Relaxed surfaces of TbP (Fm-3m)

Miller indices refer to the conventional cell with roughly a = 5.7 Å. A slab's termination, or an adsorbate's site, needn't be the most stable one. Unless it was free, the lattice is the bulk crystal's, which may come from another functional.

A (100) slab (5 P and 5 Tb atoms), relaxed in r2SCAN:
10
Lattice="4.029 0 0 0 4.029 0 0 0 26.7758" pbc="T T F"
P 0 0 7.663
Tb 2.015 2.015 7.787
Tb 0 0 10.533
P 2.015 2.015 10.545
P 0 0 13.388
Tb 2.015 2.015 13.388
Tb 0 0 16.243
P 2.015 2.015 16.231
Tb 2.015 2.015 18.989
P 0 0 19.113
